Relaxed structures: Pnma MoO3(100) on Fm-3m KCl(110)

6 cells of MoO3(100) on 3 of KCl(110), with [001] along [1-1-2]; the film is strained by −2.1% and −2.3% in the plane and +3.0% along its normal. The learned potential PET-MAD placed the film on the substrate, for up to three pairs of terminations. DFT then relaxed up to 6 Å on each side of the interface, with the rest of the substrate held and the rest of the film rigid, and the same atoms of each slab alone.

The strained slab of Pnma MoO3(100) alone (36 Mo and 108 O atoms), relaxed in r2SCAN+rVV10:
144
Lattice="4.4126 6.2403 0 -8.8252 6.2403 0 0 0 33.6" pbc="T T F"
O -2.089 1.719 6.637
O 0.105 4.825 6.638
O -2.989 6.695 6.653
O -5.921 8.777 6.653
O -0.78 9.816 6.653
O -3.721 11.886 6.653
Mo -2.018 1.82 8.296
Mo 0.187 4.939 8.296
Mo -3.056 6.594 8.313
Mo -5.999 8.675 8.312
Mo -0.849 9.713 8.313
Mo -3.792 11.792 8.313
O -1.014 3.242 8.562
O -4.058 5.174 8.575
O 1.194 6.361 8.551
O -7.004 7.256 8.57
O -1.853 8.295 8.576
O -4.793 10.373 8.581
O -0.686 0.584 8.892
O -3.628 2.661 8.892
O 1.519 3.705 8.892
O -6.57 4.742 8.896
O -1.421 5.787 8.893
O -4.368 7.86 8.896
O -2.17 1.608 10.769
O -5.132 3.659 10.773
O 0.04 4.73 10.769
O -8.073 5.739 10.773
O -2.926 6.777 10.773
O -5.867 8.856 10.773
O 0.443 2.187 11.096
O -2.496 4.266 11.095
O 2.657 5.301 11.096
O -5.439 6.342 11.095
O -0.291 7.387 11.096
O -3.235 9.463 11.094
Mo -0.556 0.766 11.356
Mo -3.5 2.848 11.356
Mo 1.651 3.885 11.356
Mo -6.441 4.926 11.355
Mo -1.292 5.967 11.356
Mo -4.234 8.046 11.355
O -0.63 0.663 13.02
O -3.571 2.743 13.02
O 1.576 3.783 13.02
O -6.513 4.823 13.02
O -1.365 5.863 13.02
O -4.307 7.943 13.02
O -0.994 3.259 13.69
O -3.936 5.339 13.69
O 1.212 6.379 13.69
O -6.877 7.419 13.69
O -1.729 8.459 13.69
O -4.671 10.539 13.69
Mo -0.933 3.372 15.358
Mo -3.874 5.452 15.358
Mo 1.274 6.492 15.358
Mo -6.816 7.533 15.358
Mo -1.668 8.573 15.358
Mo -4.61 10.653 15.358
O -2.159 1.684 15.618
O -5.1 3.764 15.618
O 0.048 4.804 15.618
O -8.042 5.844 15.618
O -2.894 6.884 15.618
O -5.836 8.964 15.618
O 0.37 2.112 15.94
O -2.572 4.192 15.94
O 2.576 5.232 15.94
O -5.514 6.272 15.94
O -0.365 7.312 15.94
O -3.307 9.393 15.94
O -1.077 3.185 17.793
O -4.019 5.265 17.793
O 1.129 6.305 17.793
O -6.96 7.345 17.793
O -1.812 8.386 17.793
O -4.754 10.466 17.793
O 1.447 3.617 18.117
O -1.495 5.697 18.117
O 3.653 6.737 18.117
O -4.437 7.777 18.117
O 0.711 8.818 18.117
O -2.231 10.898 18.117
Mo 0.23 1.923 18.376
Mo -2.712 4.003 18.376
Mo 2.436 5.043 18.376
Mo -5.653 6.084 18.376
Mo -0.505 7.124 18.376
Mo -3.447 9.204 18.376
O 0.297 2.031 20.044
O -2.645 4.111 20.044
O 2.503 5.151 20.044
O -5.587 6.191 20.044
O -0.439 7.231 20.044
O -3.38 9.312 20.044
O -0.073 4.627 20.691
O -3.015 6.707 20.691
O 2.133 7.747 20.691
O -5.957 8.787 20.691
O -0.809 9.827 20.691
O -3.751 11.907 20.691
Mo -0.143 4.529 22.358
Mo -3.084 6.609 22.358
Mo 2.064 7.649 22.358
Mo -6.026 8.689 22.358
Mo -0.878 9.729 22.358
Mo -3.82 11.809 22.358
O -1.145 3.117 22.625
O -4.086 5.197 22.625
O 1.062 6.237 22.625
O -7.028 7.277 22.625
O -1.88 8.317 22.625
O -4.822 10.397 22.625
O -0.719 0.596 22.934
O -3.661 2.676 22.934
O 1.487 3.716 22.934
O -6.603 4.756 22.934
O -1.455 5.796 22.934
O -4.396 7.877 22.934
O -2.221 1.589 24.807
O -5.163 3.67 24.807
O -0.015 4.71 24.807
O -8.105 5.75 24.807
O -2.957 6.79 24.807
O -5.898 8.87 24.807
O 0.408 2.193 25.14
O -2.533 4.273 25.14
O 2.614 5.314 25.14
O -5.475 6.354 25.14
O -0.327 7.394 25.14
O -3.269 9.474 25.14
Mo -0.589 0.771 25.399
Mo -3.531 2.852 25.399
Mo 1.617 3.892 25.399
Mo -6.473 4.932 25.399
Mo -1.325 5.972 25.399
Mo -4.266 8.052 25.399
O -0.662 0.667 27.059
O -3.604 2.747 27.059
O 1.544 3.788 27.059
O -6.545 4.827 27.059
O -1.397 5.868 27.059
O -4.339 7.948 27.059
